Relaxed structures from a DFT study of these cases:
- (1-ethyl-1,4-cyclohexadiene)(ethylbenzene)ruthenium adsorbed on bare Pt(111)
- the reaction Ru(PhEt)(Et-chd) → Ru(Et-chd)* + PhEt* (Ru(PhEt)(Et-chd) = (1-ethyl-1,4-cyclohexadiene)(ethylbenzene)ruthenium) on bare Pt(111)
- the reaction Ru(PhEt)(Et-chd) → C16H21Ru* + H* (by C-H scission; Ru(PhEt)(Et-chd) = (1-ethyl-1,4-cyclohexadiene)(ethylbenzene)ruthenium) on bare Pt(111)

They can include metastable forms and reference structures, such as a clean host or a free molecule. Learned potentials proposed many of the starting structures, and made any amorphous part.

A slab (C16H22Pt64Ru), relaxed in r2SCAN+rVV10 with the first 32 atoms held:
103
Lattice="11.1024 0 0 -5.5512 9.615 0 0 0 30" pbc="T T F"
Pt 0 1.602 6
Pt 2.776 1.602 6
Pt 5.551 1.602 6
Pt 8.327 1.602 6
Pt -1.388 4.006 6
Pt 1.388 4.006 6
Pt 4.163 4.006 6
Pt 6.939 4.006 6
Pt -2.776 6.41 6
Pt 0 6.41 6
Pt 2.776 6.41 6
Pt 5.551 6.41 6
Pt -4.163 8.814 6
Pt -1.388 8.814 6
Pt 1.388 8.814 6
Pt 4.163 8.814 6
Pt 1.388 0.801 8.266
Pt 4.163 0.801 8.266
Pt 6.939 0.801 8.266
Pt 9.715 0.801 8.266
Pt 0 3.205 8.266
Pt 2.776 3.205 8.266
Pt 5.551 3.205 8.266
Pt 8.327 3.205 8.266
Pt -1.388 5.609 8.266
Pt 1.388 5.609 8.266
Pt 4.163 5.609 8.266
Pt 6.939 5.609 8.266
Pt -2.776 8.012 8.266
Pt 0 8.012 8.266
Pt 2.776 8.012 8.266
Pt 5.551 8.012 8.266
Pt 2.783 0 10.486
Pt 1.387 2.401 10.482
Pt 4.178 2.396 10.492
Pt 6.959 2.397 10.518
Pt 9.713 2.391 10.506
Pt -2.768 4.814 10.492
Pt 0.022 4.843 10.511
Pt 2.794 4.838 10.522
Pt 5.561 4.816 10.498
Pt -4.158 7.217 10.497
Pt -1.351 7.209 10.523
Pt 5.529 9.588 10.51
Pt 1.418 7.231 10.579
Pt 4.139 7.209 10.597
Pt 0.049 9.604 10.551
Pt 2.762 9.587 10.614
Pt -1.355 4.033 12.735
Pt 1.415 3.957 12.724
Pt -1.416 8.859 12.739
Pt 0.043 1.6 12.771
Pt 2.807 1.616 12.795
Pt 5.561 1.64 12.803
Pt 8.35 1.66 12.836
Pt 4.217 3.992 12.77
Pt 6.969 4.029 12.791
Pt -2.745 6.421 12.782
Pt 5.643 6.407 12.805
Pt -4.135 8.823 12.797
Pt 0.037 6.472 12.87
Pt 4.259 8.825 12.911
Pt 2.894 6.428 12.969
Pt 1.381 8.889 13.141
C 1.886 5.924 14.862
C 0.651 6.711 14.866
H -1.298 8.589 14.886
Ru 8.812 0.266 15.016
H -0.761 3.286 14.977
H 1.794 4.845 14.986
C 3.155 6.535 15.108
C 0.808 8.186 15.141
H 7.892 3.235 15.219
H 3.996 5.876 15.303
H -0.183 6.236 15.391
H 0.344 1.079 15.493
H 5.157 0.296 15.592
C -0.493 8.827 15.61
C 3.176 7.803 15.844
C -0.616 1.344 15.929
C 8.5 2.619 15.878
C -1.108 2.766 15.877
C 1.965 8.525 16.019
H 5.918 2.26 16.223
H 3.883 7.764 16.662
C 7.91 1.859 16.845
H -0.768 3.344 16.755
C 9.893 0.531 16.906
H -1.232 7.284 16.965
C -0.98 8.346 16.979
H 1.71 8.905 17.002
C 6.449 1.979 17.139
H -1.881 8.893 17.261
H 4.869 9.268 17.253
H 6.042 1.025 17.484
C 8.843 1.149 17.8
H -0.237 8.5 17.766
H 6.556 4.017 17.882
C 6.208 3.039 18.22
H 8.313 0.389 18.379
H 5.143 3.114 18.449
H 9.28 1.849 18.531
H 6.734 2.792 19.145

A slab (C16H22Pt64Ru), relaxed in r2SCAN+rVV10 with the first 32 atoms held:
103
Lattice="11.1024 0 0 -5.5512 9.615 0 0 0 30" pbc="T T F"
Pt 0 1.602 6
Pt 2.776 1.602 6
Pt 5.551 1.602 6
Pt 8.327 1.602 6
Pt -1.388 4.006 6
Pt 1.388 4.006 6
Pt 4.163 4.006 6
Pt 6.939 4.006 6
Pt -2.776 6.41 6
Pt 0 6.41 6
Pt 2.776 6.41 6
Pt 5.551 6.41 6
Pt -4.163 8.814 6
Pt -1.388 8.814 6
Pt 1.388 8.814 6
Pt 4.163 8.814 6
Pt 1.388 0.801 8.266
Pt 4.163 0.801 8.266
Pt 6.939 0.801 8.266
Pt 9.715 0.801 8.266
Pt 0 3.205 8.266
Pt 2.776 3.205 8.266
Pt 5.551 3.205 8.266
Pt 8.327 3.205 8.266
Pt -1.388 5.609 8.266
Pt 1.388 5.609 8.266
Pt 4.163 5.609 8.266
Pt 6.939 5.609 8.266
Pt -2.776 8.012 8.266
Pt 0 8.012 8.266
Pt 2.776 8.012 8.266
Pt 5.551 8.012 8.266
Pt 5.552 0.003 10.51
Pt -1.386 2.421 10.527
Pt 1.385 2.41 10.519
Pt 4.163 2.403 10.509
Pt 6.94 2.406 10.509
Pt -2.753 4.797 10.54
Pt 2.751 4.794 10.547
Pt 5.551 4.807 10.502
Pt -1.379 7.207 10.528
Pt 1.369 7.205 10.535
Pt 4.157 7.202 10.498
Pt 6.94 7.202 10.498
Pt -2.782 9.61 10.498
Pt 2.778 9.611 10.501
Pt 5.548 9.604 10.491
Pt 0.005 4.821 10.554
Pt -0.006 1.53 12.754
Pt 2.788 1.581 12.79
Pt 5.556 1.611 12.804
Pt 8.317 1.593 12.79
Pt 4.174 4.004 12.789
Pt 6.938 4.003 12.796
Pt -2.807 6.428 12.773
Pt 2.786 6.424 12.777
Pt 5.546 6.403 12.797
Pt -4.167 8.801 12.796
Pt -1.402 8.845 12.787
Pt 1.399 8.84 12.797
Pt 4.159 8.802 12.796
Pt -1.357 4.003 12.88
Pt 1.385 3.956 12.895
Pt 0.004 6.496 12.924
C 0.769 3.76 14.966
C -0.716 4.009 14.963
C -0.157 6.449 15.044
H 3.679 4.635 15.146
H 1.03 2.73 15.203
H -1.348 3.181 15.284
C -1.119 5.369 15.347
H -0.517 7.439 15.321
H -2.181 5.601 15.379
C 1.621 4.784 15.603
H 3.107 2.308 15.714
C 1.148 6.105 15.656
C 3.027 4.457 16.024
H 1.819 6.903 15.955
C 3.256 3.037 16.518
H 3.333 5.19 16.777
H 4.285 2.921 16.862
Ru -0.036 4.84 17.067
H 2.586 2.784 17.347
H 8.475 3.769 17.544
H 9.931 1.801 17.724
H -2.857 6.224 17.801
H -0.677 7.4 18.006
C -1.893 4.321 18.122
C -0.78 6.377 18.352
H 0.407 1.924 18.492
C -2.154 5.766 18.497
C -0.655 2.166 18.617
C -0.823 3.653 18.721
C 0.3 5.724 18.981
H 1.239 6.243 19.138
H -2.572 5.88 19.512
C 0.003 4.439 19.728
H 10.047 0.367 19.768
C 9.912 1.445 19.859
H 8.848 1.648 19.991
H 0.926 3.902 19.959
H -0.526 4.602 20.683
H -0.67 1.775 20.76

A slab (C16H22Pt64Ru), relaxed in r2SCAN+rVV10 with the first 32 atoms held:
103
Lattice="11.1024 0 0 -5.5512 9.615 0 0 0 30" pbc="T T F"
Pt 0 1.602 6
Pt 2.776 1.602 6
Pt 5.551 1.602 6
Pt 8.327 1.602 6
Pt -1.388 4.006 6
Pt 1.388 4.006 6
Pt 4.163 4.006 6
Pt 6.939 4.006 6
Pt -2.776 6.41 6
Pt 0 6.41 6
Pt 2.776 6.41 6
Pt 5.551 6.41 6
Pt -4.163 8.814 6
Pt -1.388 8.814 6
Pt 1.388 8.814 6
Pt 4.163 8.814 6
Pt 1.388 0.801 8.266
Pt 4.163 0.801 8.266
Pt 6.939 0.801 8.266
Pt 9.715 0.801 8.266
Pt 0 3.205 8.266
Pt 2.776 3.205 8.266
Pt 5.551 3.205 8.266
Pt 8.327 3.205 8.266
Pt -1.388 5.609 8.266
Pt 1.388 5.609 8.266
Pt 4.163 5.609 8.266
Pt 6.939 5.609 8.266
Pt -2.776 8.012 8.266
Pt 0 8.012 8.266
Pt 2.776 8.012 8.266
Pt 5.551 8.012 8.266
Pt 2.795 0.015 10.497
Pt 1.404 2.41 10.488
Pt 4.18 2.409 10.499
Pt 6.95 2.395 10.521
Pt 9.705 2.385 10.514
Pt -2.776 4.807 10.505
Pt 0.006 4.798 10.486
Pt 5.557 4.802 10.504
Pt -4.165 7.215 10.5
Pt -1.385 7.219 10.485
Pt 5.554 9.6 10.486
Pt 2.779 4.847 10.551
Pt 1.42 7.222 10.577
Pt 4.147 7.198 10.568
Pt 0.041 9.591 10.557
Pt 2.759 9.603 10.588
Pt -0.053 6.391 12.711
Pt 0.05 1.623 12.755
Pt 2.805 1.622 12.798
Pt 5.553 1.624 12.791
Pt -1.381 4.005 12.778
Pt 1.401 3.998 12.775
Pt 4.177 4.02 12.79
Pt 6.942 4.017 12.809
Pt -2.767 6.413 12.788
Pt 5.611 6.399 12.788
Pt -4.105 8.825 12.79
Pt -1.392 8.831 12.78
Pt 4.297 8.838 12.773
Pt 8.328 1.657 12.866
Pt 2.79 6.476 13.034
Pt 1.398 8.851 13.088
Ru 8.868 0.198 14.951
H -1.355 2.658 15.031
C 1.789 6.742 14.96
H 1.171 5.86 15.11
H 0.047 8.007 15.143
C 1.134 8.07 15.075
H 0.286 0.875 15.237
C 3.188 6.679 15.188
H 4.776 0.603 15.435
H 3.651 5.72 15.407
H 6.005 1.858 15.55
C 3.834 7.85 15.806
C 9.676 1.989 15.889
C -0.466 0.973 16.024
C 5.419 1.143 16.137
H 4.882 7.727 16.051
C 1.715 8.961 16.113
C 2.995 8.649 16.654
H 4.769 1.706 16.81
C 6.319 0.2 16.923
H 7.88 2.57 16.927
C 8.968 2.583 17.072
H -1.892 3.657 17.088
C -0.001 0.525 17.382
H 1.04 0.864 17.481
H 5.625 9.047 17.46
H 0.139 9.12 17.498
H 3.308 9.058 17.606
H 6.905 0.757 17.659
C 9.344 1.969 18.38
C 10.303 1.055 18.541
H 8.803 2.321 19.257
H 1.697 0.256 19.644
C 10.644 0.49 19.889
H 4.918 9.021 19.877
C 0.989 0.746 20.314
H 1.209 1.815 20.311
H 9.963 0.909 20.635
H 1.169 0.364 21.32

A slab (C16H22Pt64Ru), relaxed in r2SCAN+rVV10 with the first 32 atoms held:
103
Lattice="11.1024 0 0 -5.5512 9.615 0 0 0 30" pbc="T T F"
Pt 0 1.602 6
Pt 2.776 1.602 6
Pt 5.551 1.602 6
Pt 8.327 1.602 6
Pt -1.388 4.006 6
Pt 1.388 4.006 6
Pt 4.163 4.006 6
Pt 6.939 4.006 6
Pt -2.776 6.41 6
Pt 0 6.41 6
Pt 2.776 6.41 6
Pt 5.551 6.41 6
Pt -4.163 8.814 6
Pt -1.388 8.814 6
Pt 1.388 8.814 6
Pt 4.163 8.814 6
Pt 1.388 0.801 8.266
Pt 4.163 0.801 8.266
Pt 6.939 0.801 8.266
Pt 9.715 0.801 8.266
Pt 0 3.205 8.266
Pt 2.776 3.205 8.266
Pt 5.551 3.205 8.266
Pt 8.327 3.205 8.266
Pt -1.388 5.609 8.266
Pt 1.388 5.609 8.266
Pt 4.163 5.609 8.266
Pt 6.939 5.609 8.266
Pt -2.776 8.012 8.266
Pt 0 8.012 8.266
Pt 2.776 8.012 8.266
Pt 5.551 8.012 8.266
Pt 0 0.011 10.499
Pt 2.786 0.005 10.52
Pt 8.334 0.014 10.505
Pt -1.368 2.419 10.508
Pt 1.418 2.397 10.545
Pt 4.161 2.402 10.538
Pt 6.958 2.411 10.494
Pt -2.752 4.82 10.508
Pt 0.013 4.816 10.508
Pt 2.784 4.813 10.513
Pt 5.565 4.805 10.503
Pt -4.152 7.205 10.498
Pt 1.397 7.216 10.513
Pt 4.17 7.217 10.511
Pt -0.003 9.613 10.538
Pt -1.377 7.244 10.55
Pt -4.183 8.803 12.74
Pt 0.011 1.618 12.798
Pt 8.368 1.622 12.805
Pt 5.634 1.65 12.767
Pt -1.356 4.023 12.806
Pt 1.41 4.028 12.803
Pt 4.2 4.045 12.794
Pt 6.976 4.027 12.793
Pt -2.752 6.414 12.803
Pt 0.032 6.417 12.805
Pt 2.799 6.423 12.807
Pt 5.569 6.419 12.792
Pt 1.443 8.826 12.79
Pt 4.182 8.826 12.803
Pt 2.813 1.625 12.895
Pt -1.346 8.84 12.907
C 3.109 1.071 14.899
C -1.634 9.42 14.893
H 2.004 0.895 15.032
H -2.257 8.485 15.078
H 5.849 7.684 15.219
H -3.232 6.075 15.259
H 5.874 0.567 15.482
H 4.584 2.55 15.53
H 5.609 5.143 15.742
H 6.865 3.913 15.789
H 0.051 8.474 15.846
C -0.429 9.455 15.824
C 3.623 2.136 15.865
H 2.909 2.959 15.915
H 10.533 0.176 16.156
C 6.174 7.99 16.213
C 6.489 4.806 16.297
C 7.572 5.886 16.308
C 5.672 9.198 16.748
Ru -3.145 9.291 16.71
H -2.637 5.534 16.831
C -4.002 7.167 16.916
C 4.5 0.194 17.161
C 3.718 1.37 17.162
H 6.181 4.535 17.311
H 1.635 9.592 17.776
C 0.64 0.07 17.967
H 3.471 1.857 18.102
C -3.493 7.659 18.141
H -0.349 8.169 18.339
H 0.32 1.026 18.361
C -0.42 9.26 18.408
C 6.532 0.23 18.613
H 6.488 1.319 18.685
H -2.738 7.094 18.675
C -3.929 8.916 18.656
H -1.046 9.491 19.276
H 1.436 9.457 19.526
H -3.496 9.297 19.573

A slab (C16H22Pt64Ru), relaxed in r2SCAN+rVV10 with the first 32 atoms held:
103
Lattice="11.1024 0 0 -5.5512 9.615 0 0 0 30" pbc="T T F"
Pt 0 1.602 6
Pt 2.776 1.602 6
Pt 5.551 1.602 6
Pt 8.327 1.602 6
Pt -1.388 4.006 6
Pt 1.388 4.006 6
Pt 4.163 4.006 6
Pt 6.939 4.006 6
Pt -2.776 6.41 6
Pt 0 6.41 6
Pt 2.776 6.41 6
Pt 5.551 6.41 6
Pt -4.163 8.814 6
Pt -1.388 8.814 6
Pt 1.388 8.814 6
Pt 4.163 8.814 6
Pt 1.388 0.801 8.266
Pt 4.163 0.801 8.266
Pt 6.939 0.801 8.266
Pt 9.715 0.801 8.266
Pt 0 3.205 8.266
Pt 2.776 3.205 8.266
Pt 5.551 3.205 8.266
Pt 8.327 3.205 8.266
Pt -1.388 5.609 8.266
Pt 1.388 5.609 8.266
Pt 4.163 5.609 8.266
Pt 6.939 5.609 8.266
Pt -2.776 8.012 8.266
Pt 0 8.012 8.266
Pt 2.776 8.012 8.266
Pt 5.551 8.012 8.266
Pt 0.003 0.003 10.504
Pt 2.78 0.001 10.51
Pt 5.549 0.004 10.51
Pt 8.323 0.004 10.507
Pt -1.39 2.406 10.511
Pt 1.388 2.405 10.512
Pt 4.166 2.405 10.512
Pt 6.939 2.405 10.514
Pt -0.002 4.808 10.514
Pt 2.777 4.803 10.509
Pt 5.553 4.804 10.512
Pt 8.326 4.806 10.513
Pt -1.388 7.211 10.514
Pt 1.386 7.211 10.509
Pt 4.163 7.208 10.508
Pt 6.939 7.209 10.511
Pt -0.006 1.61 12.792
Pt 2.783 1.608 12.792
Pt 5.554 1.604 12.8
Pt 8.325 1.606 12.801
Pt -1.388 4.007 12.804
Pt 1.387 4.01 12.796
Pt 4.164 4.007 12.803
Pt 6.939 4.007 12.805
Pt -2.771 6.404 12.796
Pt -0.001 6.41 12.801
Pt 2.771 6.404 12.786
Pt 5.548 6.403 12.794
Pt -4.155 8.818 12.781
Pt -1.381 8.813 12.802
Pt 1.384 8.813 12.791
Pt 4.161 8.815 12.772
H -4.698 8.688 14.887
H 3.206 8.325 15.003
H 0.07 1.328 15.434
H 2.526 1.906 15.428
H 8.757 1.076 15.637
H 3.75 5.98 15.625
H -3.614 6.585 15.601
H 6.416 0.194 15.671
H 1.514 3.305 15.793
C -4.335 8.585 15.921
H 6.471 1.911 16.057
C 3.3 8.062 16.057
C 1.836 2.33 16.168
C -3.469 7.409 16.305
H -2.391 7.65 16.316
C 6.757 0.92 16.416
C 0.634 1.405 16.376
C 3.618 6.725 16.405
C 8.276 0.835 16.593
C 1.079 0.042 16.81
C 3.136 9.075 17.024
H -0.038 1.845 17.121
H 2.391 2.482 17.099
H 8.615 1.575 17.324
Ru 5.169 8.043 17.303
H 6.234 0.718 17.354
C -4.029 7.069 17.672
C 3.733 6.388 17.775
H 7.024 6.036 17.999
H -2.655 9.61 18.041
H 3.989 5.377 18.065
C -3.75 9.505 18.14
C 3.361 8.743 18.389
C -4.177 8.124 18.588
H 1.458 0.653 18.842
C 3.622 7.393 18.758
H 3.284 9.51 19.15
H -4.335 7.926 19.643
H 3.79 7.145 19.798

A slab (C16H22Pt64Ru), relaxed in r2SCAN+rVV10 with the first 32 atoms held:
103
Lattice="11.1024 0 0 -5.5512 9.615 0 0 0 30" pbc="T T F"
Pt 0 1.602 6
Pt 2.776 1.602 6
Pt 5.551 1.602 6
Pt 8.327 1.602 6
Pt -1.388 4.006 6
Pt 1.388 4.006 6
Pt 4.163 4.006 6
Pt 6.939 4.006 6
Pt -2.776 6.41 6
Pt 0 6.41 6
Pt 2.776 6.41 6
Pt 5.551 6.41 6
Pt -4.163 8.814 6
Pt -1.388 8.814 6
Pt 1.388 8.814 6
Pt 4.163 8.814 6
Pt 1.388 0.801 8.266
Pt 4.163 0.801 8.266
Pt 6.939 0.801 8.266
Pt 9.715 0.801 8.266
Pt 0 3.205 8.266
Pt 2.776 3.205 8.266
Pt 5.551 3.205 8.266
Pt 8.327 3.205 8.266
Pt -1.388 5.609 8.266
Pt 1.388 5.609 8.266
Pt 4.163 5.609 8.266
Pt 6.939 5.609 8.266
Pt -2.776 8.012 8.266
Pt 0 8.012 8.266
Pt 2.776 8.012 8.266
Pt 5.551 8.012 8.266
Pt 0.001 -0.001 10.508
Pt 2.778 0 10.511
Pt 5.55 0 10.51
Pt -1.387 2.403 10.508
Pt 1.39 2.403 10.51
Pt 4.162 2.404 10.514
Pt 6.933 2.404 10.507
Pt 0.002 4.808 10.51
Pt 2.776 4.805 10.512
Pt 5.547 4.806 10.511
Pt 8.325 4.807 10.509
Pt -1.388 7.21 10.514
Pt 1.388 7.208 10.513
Pt 4.163 7.207 10.513
Pt 6.938 7.208 10.512
Pt 2.774 9.611 10.506
Pt 0.002 1.607 12.794
Pt 2.776 1.601 12.801
Pt 5.546 1.598 12.798
Pt 8.322 1.604 12.776
Pt -1.387 4.007 12.788
Pt 1.39 4.004 12.796
Pt 4.162 4.003 12.802
Pt 6.935 4.008 12.792
Pt -2.774 6.405 12.8
Pt -0.001 6.407 12.801
Pt 2.773 6.403 12.802
Pt 5.551 6.402 12.801
Pt -4.158 8.808 12.787
Pt -1.389 8.81 12.801
Pt 1.377 8.809 12.79
Pt 4.167 8.805 12.784
H 9.391 0.097 14.864
H 6.903 2.792 15.203
H -1.819 3.446 15.314
H -4.322 8.39 15.421
H 0.381 1.139 15.504
H 1.808 8.457 15.491
H 0.508 3.436 15.622
H -0.149 5.064 15.742
C 3.729 9.339 15.888
H -3.046 9.526 15.869
C 7.389 2.862 16.174
C 8.76 3.238 16.245
H 2.945 7.319 16.23
C 2.616 8.375 16.226
C -3.991 9.088 16.2
C 0.406 4.296 16.288
C 0.507 0.56 16.429
H 1.408 4.687 16.473
C 4.742 9.58 16.823
H -3.804 8.509 17.109
H 0.862 1.251 17.202
Ru 8.526 1.258 17.269
H 5.654 2.239 17.302
C 6.687 2.561 17.353
C -1.678 3.39 17.485
C -0.277 3.932 17.597
C 2.179 8.885 17.582
H 1.135 8.83 17.873
H 4.832 7.753 18.04
C 4.616 8.832 18.14
H 0.331 3.214 18.159
H -0.336 4.824 18.234
C 3.184 9.122 18.537
C 7.375 2.564 18.589
C 8.739 2.978 18.653
H 5.314 9.242 18.874
H 6.867 2.249 19.492
H 9.247 3.012 19.61
H 2.932 9.253 19.584

A slab (C16H22Pt64Ru), relaxed in r2SCAN+rVV10 with the first 32 atoms held:
103
Lattice="11.1024 0 0 -5.5512 9.615 0 0 0 30" pbc="T T F"
Pt 0 1.602 6
Pt 2.776 1.602 6
Pt 5.551 1.602 6
Pt 8.327 1.602 6
Pt -1.388 4.006 6
Pt 1.388 4.006 6
Pt 4.163 4.006 6
Pt 6.939 4.006 6
Pt -2.776 6.41 6
Pt 0 6.41 6
Pt 2.776 6.41 6
Pt 5.551 6.41 6
Pt -4.163 8.814 6
Pt -1.388 8.814 6
Pt 1.388 8.814 6
Pt 4.163 8.814 6
Pt 1.388 0.801 8.266
Pt 4.163 0.801 8.266
Pt 6.939 0.801 8.266
Pt 9.715 0.801 8.266
Pt 0 3.205 8.266
Pt 2.776 3.205 8.266
Pt 5.551 3.205 8.266
Pt 8.327 3.205 8.266
Pt -1.388 5.609 8.266
Pt 1.388 5.609 8.266
Pt 4.163 5.609 8.266
Pt 6.939 5.609 8.266
Pt -2.776 8.012 8.266
Pt 0 8.012 8.266
Pt 2.776 8.012 8.266
Pt 5.551 8.012 8.266
Pt -1.381 2.404 10.504
Pt 1.373 2.374 10.494
Pt 4.149 2.389 10.483
Pt 6.937 2.398 10.501
Pt -2.768 4.807 10.513
Pt 0.001 4.83 10.545
Pt 2.786 4.83 10.514
Pt 5.558 4.801 10.498
Pt -4.154 7.212 10.496
Pt -1.355 7.195 10.541
Pt -2.787 9.603 10.489
Pt 0.027 9.594 10.543
Pt 1.404 7.211 10.568
Pt 4.149 7.212 10.56
Pt 2.759 9.597 10.569
Pt 5.502 9.589 10.582
Pt 1.408 3.931 12.728
Pt 0.054 1.588 12.844
Pt 2.789 1.583 12.815
Pt 5.515 1.649 12.786
Pt 8.319 1.646 12.766
Pt 4.21 3.946 12.786
Pt -1.377 4.033 12.823
Pt 6.954 4.013 12.807
Pt -2.758 6.41 12.81
Pt 5.635 6.381 12.773
Pt -4.157 8.791 12.816
Pt -1.455 8.826 12.754
Pt 2.863 6.284 12.883
Pt 0.04 6.433 12.941
Pt 1.324 8.923 12.938
Pt 4.179 8.797 12.973
Ru 9.653 2.209 14.864
C 2.095 6.142 14.923
C 0.794 6.831 14.904
C 3.339 6.832 14.929
C 3.419 8.294 14.899
C 0.86 8.302 15.009
C 2.119 8.973 14.957
H 0.225 4.362 15.245
H 2.106 5.102 15.233
H 4.226 6.291 15.244
H 7.683 0.392 15.3
H 5.201 0.42 15.382
H -2.01 5.422 15.368
H -1.226 8.512 15.449
H 0.034 6.387 15.55
H 4.194 8.712 15.538
H 1.649 2.4 15.701
C -0.279 8.996 15.717
H 0.315 0.337 15.949
C -0.139 3.576 15.89
H 7.758 4.539 16.066
C -0.109 1.289 16.254
C -2.317 4.868 16.263
C 0.794 2.495 16.376
C -1.43 3.672 16.451
C 9.712 1.378 16.844
H 9.127 0.482 17.03
C -0.06 8.951 17.232
H -2.914 6.667 17.32
H 1.17 2.66 17.4
C 9.343 2.667 17.54
C -2.301 5.78 17.493
H 0.825 9.529 17.511
H 0.085 7.928 17.586
H -1.284 6.107 17.721
H 8.274 2.694 17.768
H -0.919 9.371 17.757
H -2.689 5.267 18.376
H -1.216 2.844 18.483

A slab (C16H22Pt64Ru, net moment 2.6 μB), relaxed in r2SCAN+rVV10 with the first 32 atoms held:
103
Lattice="11.1024 0 0 -5.5512 9.615 0 0 0 30" pbc="T T F"
Pt 0 1.602 6
Pt 2.776 1.602 6
Pt 5.551 1.602 6
Pt 8.327 1.602 6
Pt -1.388 4.006 6
Pt 1.388 4.006 6
Pt 4.163 4.006 6
Pt 6.939 4.006 6
Pt -2.776 6.41 6
Pt 0 6.41 6
Pt 2.776 6.41 6
Pt 5.551 6.41 6
Pt -4.163 8.814 6
Pt -1.388 8.814 6
Pt 1.388 8.814 6
Pt 4.163 8.814 6
Pt 1.388 0.801 8.266
Pt 4.163 0.801 8.266
Pt 6.939 0.801 8.266
Pt 9.715 0.801 8.266
Pt 0 3.205 8.266
Pt 2.776 3.205 8.266
Pt 5.551 3.205 8.266
Pt 8.327 3.205 8.266
Pt -1.388 5.609 8.266
Pt 1.388 5.609 8.266
Pt 4.163 5.609 8.266
Pt 6.939 5.609 8.266
Pt -2.776 8.012 8.266
Pt 0 8.012 8.266
Pt 2.776 8.012 8.266
Pt 5.551 8.012 8.266
Pt -1.38 2.406 10.51
Pt 1.37 2.382 10.493
Pt 4.146 2.393 10.483
Pt 6.939 2.401 10.504
Pt -2.766 4.809 10.518
Pt 0 4.832 10.549
Pt 2.78 4.83 10.519
Pt 5.558 4.803 10.498
Pt -4.156 7.215 10.496
Pt -1.358 7.198 10.54
Pt -2.792 9.608 10.487
Pt 0.025 9.599 10.54
Pt 1.401 7.214 10.569
Pt 4.145 7.211 10.56
Pt 2.758 9.6 10.569
Pt 5.497 9.588 10.572
Pt 1.396 3.94 12.74
Pt -1.459 8.836 12.75
Pt 0.051 1.586 12.842
Pt 2.779 1.594 12.812
Pt 5.51 1.66 12.784
Pt 8.319 1.658 12.779
Pt -1.383 4.041 12.839
Pt 4.202 3.956 12.787
Pt 6.949 4.022 12.809
Pt -2.764 6.419 12.809
Pt 5.629 6.389 12.773
Pt -4.165 8.802 12.814
Pt 2.857 6.297 12.887
Pt 0.033 6.441 12.943
Pt 1.319 8.936 12.932
Pt 4.172 8.803 12.968
Ru 9.639 2.301 14.88
C 2.082 6.165 14.928
C 0.783 6.857 14.904
C 3.328 6.854 14.933
C 3.411 8.316 14.897
C 0.851 8.327 15.004
C 2.11 8.997 14.952
H 2.09 5.125 15.239
H 7.673 0.416 15.289
H 0.151 4.474 15.34
H 4.213 6.312 15.252
H 5.193 0.446 15.376
H -2.104 5.504 15.368
H -1.235 8.539 15.442
H 4.185 8.738 15.537
H 0.021 6.422 15.553
C -0.288 9.022 15.711
H 1.572 2.523 15.837
H 0.254 0.441 16.048
C -0.231 3.686 15.971
H 7.651 4.628 16.05
C -0.19 1.389 16.333
C -2.428 4.961 16.264
C 0.694 2.608 16.483
C -1.544 3.768 16.482
C 9.61 1.469 16.874
H 9.026 0.568 17.034
C -0.069 8.977 17.226
H -3.048 6.774 17.278
H 1.035 2.775 17.518
C -2.437 5.891 17.479
H 0.811 9.561 17.507
C 9.198 2.756 17.553
H 0.084 7.955 17.579
H 8.12 2.769 17.736
H -1.425 6.227 17.719
H -0.932 9.389 17.751
H -2.84 5.394 18.364
H -1.403 2.937 18.518
